Relaxed structures from a DFT study of Mo((CH3)3CNH)((CH3)3CN)(NH) adsorbed on Mo/N-terminated β-Mo2N(001)

They can include metastable forms and reference structures, such as a clean host or a free molecule. Learned potentials proposed many of the starting structures, and made any amorphous part.

A slab (C8H20Mo109N57), relaxed in rev-vdW-DF2 with the first 108 atoms held:
194
Lattice="12.7318 0 0 0 12.7318 0 0 0 30" pbc="T T F"
Mo 2.132 0 6
Mo 6.376 0 6
Mo 10.62 0 6
Mo 2.132 4.244 6
Mo 6.376 4.244 6
Mo 10.62 4.244 6
Mo 2.132 8.488 6
Mo 6.376 8.488 6
Mo 10.62 8.488 6
N 0.01 0 6.094
N 4.254 0 6.094
N 8.498 0 6.094
N 0.01 4.244 6.094
N 4.254 4.244 6.094
N 8.498 4.244 6.094
N 0.01 8.488 6.094
N 4.254 8.488 6.094
N 8.498 8.488 6.094
Mo 0.01 2.122 6.189
Mo 4.254 2.122 6.189
Mo 8.498 2.122 6.189
Mo 0.01 6.366 6.189
Mo 4.254 6.366 6.189
Mo 8.498 6.366 6.189
Mo 0.01 10.61 6.189
Mo 4.254 10.61 6.189
Mo 8.498 10.61 6.189
Mo 2.132 2.122 7.997
Mo 6.376 2.122 7.997
Mo 10.62 2.122 7.997
Mo 2.132 6.366 7.997
Mo 6.376 6.366 7.997
Mo 10.62 6.366 7.997
Mo 2.132 10.61 7.997
Mo 6.376 10.61 7.997
Mo 10.62 10.61 7.997
N 2.132 0 8.091
N 6.376 0 8.091
N 10.62 0 8.091
N 2.132 4.244 8.091
N 6.376 4.244 8.091
N 10.62 4.244 8.091
N 2.132 8.488 8.091
N 6.376 8.488 8.091
N 10.62 8.488 8.091
Mo 0.01 0 8.185
Mo 4.254 0 8.185
Mo 8.498 0 8.185
Mo 0.01 4.244 8.185
Mo 4.254 4.244 8.185
Mo 8.498 4.244 8.185
Mo 0.01 8.488 8.185
Mo 4.254 8.488 8.185
Mo 8.498 8.488 8.185
Mo 0.01 2.122 9.993
Mo 4.254 2.122 9.993
Mo 8.498 2.122 9.993
Mo 0.01 6.366 9.993
Mo 4.254 6.366 9.993
Mo 8.498 6.366 9.993
Mo 0.01 10.61 9.993
Mo 4.254 10.61 9.993
Mo 8.498 10.61 9.993
N 2.132 2.122 10.088
N 6.376 2.122 10.088
N 10.62 2.122 10.088
N 2.132 6.366 10.088
N 6.376 6.366 10.088
N 10.62 6.366 10.088
N 2.132 10.61 10.088
N 6.376 10.61 10.088
N 10.62 10.61 10.088
Mo 2.132 0 10.182
Mo 6.376 0 10.182
Mo 10.62 0 10.182
Mo 2.132 4.244 10.182
Mo 6.376 4.244 10.182
Mo 10.62 4.244 10.182
Mo 2.132 8.488 10.182
Mo 6.376 8.488 10.182
Mo 10.62 8.488 10.182
Mo 0.01 0 11.99
Mo 4.254 0 11.99
Mo 8.498 0 11.99
Mo 0.01 4.244 11.99
Mo 4.254 4.244 11.99
Mo 8.498 4.244 11.99
Mo 0.01 8.488 11.99
Mo 4.254 8.488 11.99
Mo 8.498 8.488 11.99
N 0.01 2.122 12.084
N 4.254 2.122 12.084
N 8.498 2.122 12.084
N 0.01 6.366 12.084
N 4.254 6.366 12.084
N 8.498 6.366 12.084
N 0.01 10.61 12.084
N 4.254 10.61 12.084
N 8.498 10.61 12.084
Mo 2.132 2.122 12.178
Mo 6.376 2.122 12.178
Mo 10.62 2.122 12.178
Mo 2.132 6.366 12.178
Mo 6.376 6.366 12.178
Mo 10.62 6.366 12.178
Mo 2.132 10.61 12.178
Mo 6.376 10.61 12.178
Mo 10.62 10.61 12.178
N 0.01 0.001 14.046
N 8.498 0.007 14.048
N 0.008 4.249 14.037
N 8.5 4.24 14.05
N 0.008 8.49 14.047
N 4.257 12.73 14.048
Mo 2.119 -0.001 14.091
Mo 2.107 4.237 14.127
N 4.252 4.239 14.058
Mo 10.649 4.267 14.115
N 4.25 8.487 14.06
Mo 6.375 8.488 14.141
N 8.498 8.487 14.058
Mo 10.639 12.722 14.114
Mo 6.372 0.007 14.155
Mo 0.052 2.119 14.244
Mo 8.435 2.121 14.237
Mo 6.372 4.235 14.159
Mo 2.136 8.494 14.16
Mo 10.614 8.486 14.154
Mo 4.28 2.124 14.253
Mo 0.007 6.371 14.257
Mo 4.235 6.364 14.264
Mo 8.516 6.363 14.259
Mo 0.005 10.61 14.26
Mo 4.24 10.609 14.261
Mo 8.514 10.612 14.256
Mo 4.301 0.002 16.047
Mo 2.075 2.116 16.008
Mo 6.377 2.121 15.971
Mo 8.455 4.25 16.043
Mo 2.142 6.366 15.962
Mo 6.373 6.377 15.965
Mo 10.613 6.368 15.974
Mo 0.012 8.491 16.027
Mo 2.122 10.622 15.97
Mo 6.373 10.6 15.962
Mo 10.611 10.608 15.968
Mo 8.451 12.705 16.043
Mo 10.621 2.128 16.084
Mo 0.044 4.163 16.148
Mo 4.298 4.257 16.06
Mo 4.256 8.485 16.058
Mo 8.507 8.493 16.054
Mo 0.019 0.093 16.191
N 2.186 4.258 16.242
N 10.588 4.303 16.21
N 2.18 12.721 16.191
N 10.57 12.671 16.231
N 6.376 0 16.35
N 6.381 4.244 16.349
N 2.133 8.485 16.322
N 6.381 8.488 16.3
N 10.626 8.492 16.326
Mo 12.492 2.078 18.07
N 10.608 2.159 18.123
N 0.194 0.23 18.227
H 1.479 10.52 18.202
H 11.186 6.222 18.267
N 0.331 4.112 18.353
H 1.358 4.172 18.402
H 0.818 6.753 18.647
H 11.779 10.548 18.581
H 9.981 1.603 18.719
H 10.465 4.667 18.839
H 2.555 11.819 18.867
C 11.131 5.497 19.111
C 1.677 11.191 19.072
C 0.429 12.046 19.34
C 12.537 4.999 19.442
C 11.931 11.139 19.503
C 0.755 6.193 19.598
H 11.025 11.737 19.683
H 1.77 5.862 19.872
H 1.903 10.526 19.921
H 10.701 6.044 19.963
H 12.066 10.436 20.341
H 0.396 6.883 20.378
H 1.522 0.796 20.511
C 0.647 0.136 20.623
H 11.78 3.355 20.66
H 12.491 0.757 20.833
C 12.493 4.192 20.751
H 0.757 3.784 20.987
H 0.814 12.216 21.494
H 12.17 4.82 21.596

A slab (C8H20Mo109N57), relaxed in rev-vdW-DF2 with the first 108 atoms held:
194
Lattice="12.7318 0 0 0 12.7318 0 0 0 30" pbc="T T F"
Mo 2.132 0 6
Mo 6.376 0 6
Mo 10.62 0 6
Mo 2.132 4.244 6
Mo 6.376 4.244 6
Mo 10.62 4.244 6
Mo 2.132 8.488 6
Mo 6.376 8.488 6
Mo 10.62 8.488 6
N 0.01 0 6.094
N 4.254 0 6.094
N 8.498 0 6.094
N 0.01 4.244 6.094
N 4.254 4.244 6.094
N 8.498 4.244 6.094
N 0.01 8.488 6.094
N 4.254 8.488 6.094
N 8.498 8.488 6.094
Mo 0.01 2.122 6.189
Mo 4.254 2.122 6.189
Mo 8.498 2.122 6.189
Mo 0.01 6.366 6.189
Mo 4.254 6.366 6.189
Mo 8.498 6.366 6.189
Mo 0.01 10.61 6.189
Mo 4.254 10.61 6.189
Mo 8.498 10.61 6.189
Mo 2.132 2.122 7.997
Mo 6.376 2.122 7.997
Mo 10.62 2.122 7.997
Mo 2.132 6.366 7.997
Mo 6.376 6.366 7.997
Mo 10.62 6.366 7.997
Mo 2.132 10.61 7.997
Mo 6.376 10.61 7.997
Mo 10.62 10.61 7.997
N 2.132 0 8.091
N 6.376 0 8.091
N 10.62 0 8.091
N 2.132 4.244 8.091
N 6.376 4.244 8.091
N 10.62 4.244 8.091
N 2.132 8.488 8.091
N 6.376 8.488 8.091
N 10.62 8.488 8.091
Mo 0.01 0 8.185
Mo 4.254 0 8.185
Mo 8.498 0 8.185
Mo 0.01 4.244 8.185
Mo 4.254 4.244 8.185
Mo 8.498 4.244 8.185
Mo 0.01 8.488 8.185
Mo 4.254 8.488 8.185
Mo 8.498 8.488 8.185
Mo 0.01 2.122 9.993
Mo 4.254 2.122 9.993
Mo 8.498 2.122 9.993
Mo 0.01 6.366 9.993
Mo 4.254 6.366 9.993
Mo 8.498 6.366 9.993
Mo 0.01 10.61 9.993
Mo 4.254 10.61 9.993
Mo 8.498 10.61 9.993
N 2.132 2.122 10.088
N 6.376 2.122 10.088
N 10.62 2.122 10.088
N 2.132 6.366 10.088
N 6.376 6.366 10.088
N 10.62 6.366 10.088
N 2.132 10.61 10.088
N 6.376 10.61 10.088
N 10.62 10.61 10.088
Mo 2.132 0 10.182
Mo 6.376 0 10.182
Mo 10.62 0 10.182
Mo 2.132 4.244 10.182
Mo 6.376 4.244 10.182
Mo 10.62 4.244 10.182
Mo 2.132 8.488 10.182
Mo 6.376 8.488 10.182
Mo 10.62 8.488 10.182
Mo 0.01 0 11.99
Mo 4.254 0 11.99
Mo 8.498 0 11.99
Mo 0.01 4.244 11.99
Mo 4.254 4.244 11.99
Mo 8.498 4.244 11.99
Mo 0.01 8.488 11.99
Mo 4.254 8.488 11.99
Mo 8.498 8.488 11.99
N 0.01 2.122 12.084
N 4.254 2.122 12.084
N 8.498 2.122 12.084
N 0.01 6.366 12.084
N 4.254 6.366 12.084
N 8.498 6.366 12.084
N 0.01 10.61 12.084
N 4.254 10.61 12.084
N 8.498 10.61 12.084
Mo 2.132 2.122 12.178
Mo 6.376 2.122 12.178
Mo 10.62 2.122 12.178
Mo 2.132 6.366 12.178
Mo 6.376 6.366 12.178
Mo 10.62 6.366 12.178
Mo 2.132 10.61 12.178
Mo 6.376 10.61 12.178
Mo 10.62 10.61 12.178
N 0.014 0.009 14.036
N 0.01 4.24 14.048
N 4.249 4.251 14.045
N 4.253 8.491 14.046
N 4.253 0.002 14.051
Mo 6.36 0.005 14.113
N 8.507 0 14.052
N 8.49 4.241 14.059
Mo 2.155 4.26 14.103
N 0.007 8.492 14.055
Mo 2.127 8.493 14.136
N 8.492 8.483 14.057
Mo 10.62 8.484 14.141
Mo 2.147 12.73 14.067
Mo 10.633 0.007 14.162
Mo 4.304 2.115 14.238
Mo 12.678 2.127 14.236
Mo 6.343 4.239 14.16
Mo 10.623 4.238 14.159
Mo 6.377 8.478 14.161
Mo 8.519 2.123 14.254
Mo 0.032 6.366 14.26
Mo 4.245 6.376 14.26
Mo 8.489 6.367 14.259
Mo 0.022 10.62 14.26
Mo 4.247 10.619 14.259
Mo 8.484 10.609 14.256
Mo 6.33 2.113 15.998
Mo 10.589 2.129 15.958
Mo 12.711 4.256 16.047
Mo 2.115 6.378 15.961
Mo 6.365 6.365 15.979
Mo 10.612 6.379 15.966
Mo 4.241 8.514 16.031
Mo 2.125 10.617 15.953
Mo 6.379 10.605 15.957
Mo 10.606 10.595 15.966
Mo 8.517 12.72 16.048
Mo 12.692 0.006 16.056
Mo 2.117 2.125 16.084
Mo 8.548 4.263 16.052
Mo 0.035 8.501 16.05
Mo 8.505 8.503 16.054
Mo 4.316 0.097 16.211
Mo 4.318 4.15 16.162
N 2.115 4.326 16.208
N 2.098 12.676 16.164
N 6.428 12.71 16.235
N 6.446 4.241 16.271
N 10.63 4.248 16.347
N 2.139 8.501 16.317
N 6.373 8.493 16.316
N 10.633 8.486 16.297
N 10.597 12.727 16.33
H 12.301 0.78 18.063
N 2.029 2.127 18.12
Mo 3.907 2.111 18.088
H 6.637 5.906 18.13
N 4.428 0.281 18.236
N 4.247 4.228 18.343
H 12.307 3.152 18.524
H 3.326 4.646 18.536
H 5.078 6.793 18.512
H 0.975 12.419 18.556
H 6.825 3.462 18.697
C 0.309 0.509 18.858
C 5.841 6.098 18.893
H 4.699 12.357 18.976
C 1.112 1.77 19.211
C 0.166 2.957 19.44
C 5.204 4.776 19.351
C 6.291 3.732 19.622
H 12.427 0.158 19.703
H 0.733 3.867 19.688
H 6.379 6.591 19.719
H 5.854 2.811 20.052
H 12.189 2.747 20.257
H 7.032 4.112 20.343
H 2.571 0.62 20.36
C 1.92 1.497 20.492
H 3.637 5.81 20.47
C 4.419 5.052 20.644
H 2.542 2.372 20.746
H 3.936 4.132 21.005
H 1.249 1.307 21.344
H 5.084 5.424 21.437

A slab (C8H20Mo109N57), relaxed in rev-vdW-DF2 with the first 108 atoms held:
194
Lattice="12.7318 0 0 0 12.7318 0 0 0 30" pbc="T T F"
Mo 2.132 0 6
Mo 6.376 0 6
Mo 10.62 0 6
Mo 2.132 4.244 6
Mo 6.376 4.244 6
Mo 10.62 4.244 6
Mo 2.132 8.488 6
Mo 6.376 8.488 6
Mo 10.62 8.488 6
N 0.01 0 6.094
N 4.254 0 6.094
N 8.498 0 6.094
N 0.01 4.244 6.094
N 4.254 4.244 6.094
N 8.498 4.244 6.094
N 0.01 8.488 6.094
N 4.254 8.488 6.094
N 8.498 8.488 6.094
Mo 0.01 2.122 6.189
Mo 4.254 2.122 6.189
Mo 8.498 2.122 6.189
Mo 0.01 6.366 6.189
Mo 4.254 6.366 6.189
Mo 8.498 6.366 6.189
Mo 0.01 10.61 6.189
Mo 4.254 10.61 6.189
Mo 8.498 10.61 6.189
Mo 2.132 2.122 7.997
Mo 6.376 2.122 7.997
Mo 10.62 2.122 7.997
Mo 2.132 6.366 7.997
Mo 6.376 6.366 7.997
Mo 10.62 6.366 7.997
Mo 2.132 10.61 7.997
Mo 6.376 10.61 7.997
Mo 10.62 10.61 7.997
N 2.132 0 8.091
N 6.376 0 8.091
N 10.62 0 8.091
N 2.132 4.244 8.091
N 6.376 4.244 8.091
N 10.62 4.244 8.091
N 2.132 8.488 8.091
N 6.376 8.488 8.091
N 10.62 8.488 8.091
Mo 0.01 0 8.185
Mo 4.254 0 8.185
Mo 8.498 0 8.185
Mo 0.01 4.244 8.185
Mo 4.254 4.244 8.185
Mo 8.498 4.244 8.185
Mo 0.01 8.488 8.185
Mo 4.254 8.488 8.185
Mo 8.498 8.488 8.185
Mo 0.01 2.122 9.993
Mo 4.254 2.122 9.993
Mo 8.498 2.122 9.993
Mo 0.01 6.366 9.993
Mo 4.254 6.366 9.993
Mo 8.498 6.366 9.993
Mo 0.01 10.61 9.993
Mo 4.254 10.61 9.993
Mo 8.498 10.61 9.993
N 2.132 2.122 10.088
N 6.376 2.122 10.088
N 10.62 2.122 10.088
N 2.132 6.366 10.088
N 6.376 6.366 10.088
N 10.62 6.366 10.088
N 2.132 10.61 10.088
N 6.376 10.61 10.088
N 10.62 10.61 10.088
Mo 2.132 0 10.182
Mo 6.376 0 10.182
Mo 10.62 0 10.182
Mo 2.132 4.244 10.182
Mo 6.376 4.244 10.182
Mo 10.62 4.244 10.182
Mo 2.132 8.488 10.182
Mo 6.376 8.488 10.182
Mo 10.62 8.488 10.182
Mo 0.01 0 11.99
Mo 4.254 0 11.99
Mo 8.498 0 11.99
Mo 0.01 4.244 11.99
Mo 4.254 4.244 11.99
Mo 8.498 4.244 11.99
Mo 0.01 8.488 11.99
Mo 4.254 8.488 11.99
Mo 8.498 8.488 11.99
N 0.01 2.122 12.084
N 4.254 2.122 12.084
N 8.498 2.122 12.084
N 0.01 6.366 12.084
N 4.254 6.366 12.084
N 8.498 6.366 12.084
N 0.01 10.61 12.084
N 4.254 10.61 12.084
N 8.498 10.61 12.084
Mo 2.132 2.122 12.178
Mo 6.376 2.122 12.178
Mo 10.62 2.122 12.178
Mo 2.132 6.366 12.178
Mo 6.376 6.366 12.178
Mo 10.62 6.366 12.178
Mo 2.132 10.61 12.178
Mo 6.376 10.61 12.178
Mo 10.62 10.61 12.178
N 0.015 4.235 14.031
N 4.251 8.484 14.047
N 4.252 12.726 14.039
N 0.013 0.004 14.054
Mo 6.351 0.01 14.122
N 8.495 0.005 14.056
Mo 2.145 4.241 14.061
N 4.252 4.239 14.053
Mo 6.358 4.239 14.116
N 8.507 4.245 14.051
N 0.01 8.487 14.058
N 8.495 8.491 14.057
Mo 10.621 8.49 14.141
Mo 2.163 12.71 14.13
Mo 10.612 0.008 14.161
Mo 4.304 2.129 14.243
Mo 12.673 2.12 14.237
Mo 10.636 4.24 14.159
Mo 2.127 8.498 14.152
Mo 6.378 8.492 14.152
Mo 8.509 2.119 14.257
Mo 0.02 6.356 14.259
Mo 4.252 6.354 14.261
Mo 8.485 6.366 14.256
Mo 0.033 10.612 14.261
Mo 4.242 10.601 14.258
Mo 8.48 10.609 14.26
Mo 2.135 6.361 15.947
Mo 6.351 2.123 15.993
Mo 10.593 2.114 15.958
Mo 8.508 4.249 16.046
Mo 6.381 6.372 15.957
Mo 10.607 6.385 15.965
Mo 4.253 8.461 16.029
Mo 2.125 10.604 15.976
Mo 6.381 10.612 15.956
Mo 10.616 10.597 15.962
Mo 12.7 12.727 16.046
Mo 4.265 0.093 16.15
Mo 2.099 2.13 16.116
Mo 12.683 4.244 16.057
Mo 0.024 8.469 16.051
Mo 8.493 8.483 16.055
Mo 8.542 12.705 16.058
Mo 4.32 4.135 16.216
N 2.098 4.306 16.154
N 6.425 4.266 16.238
N 2.089 12.667 16.236
N 6.419 12.727 16.233
N 10.586 4.25 16.322
N 2.139 8.476 16.324
N 6.373 8.487 16.318
N 10.624 8.492 16.298
N 10.623 12.729 16.352
H 12.237 3.467 18.009
Mo 3.875 2.125 18.1
N 1.993 2.156 18.172
N 4.443 3.937 18.237
H 2.839 10.604 18.221
H 5.235 10.24 18.345
N 4.564 0.127 18.353
H 5.594 0.173 18.371
H 0.903 4.641 18.373
H 12.326 1.131 18.711
C 0.253 3.837 18.757
H 2.078 12.092 18.896
H 4.745 4.571 18.983
C 2.793 11.286 19.102
C 1.081 2.634 19.231
C 5.221 10.706 19.351
C 4.189 11.839 19.386
C 0.136 1.485 19.608
H 12.379 4.265 19.569
H 6.234 11.078 19.577
H 2.427 10.68 19.945
H 0.691 0.638 20.034
H 4.973 9.918 20.078
H 2.5 3.964 20.222
H 12.121 1.82 20.345
C 1.886 3.083 20.462
H 2.55 2.279 20.816
C 4.213 12.494 20.776
H 3.426 0.525 20.856
H 5.187 0.242 20.96
H 1.21 3.343 21.291
H 4.042 11.748 21.566
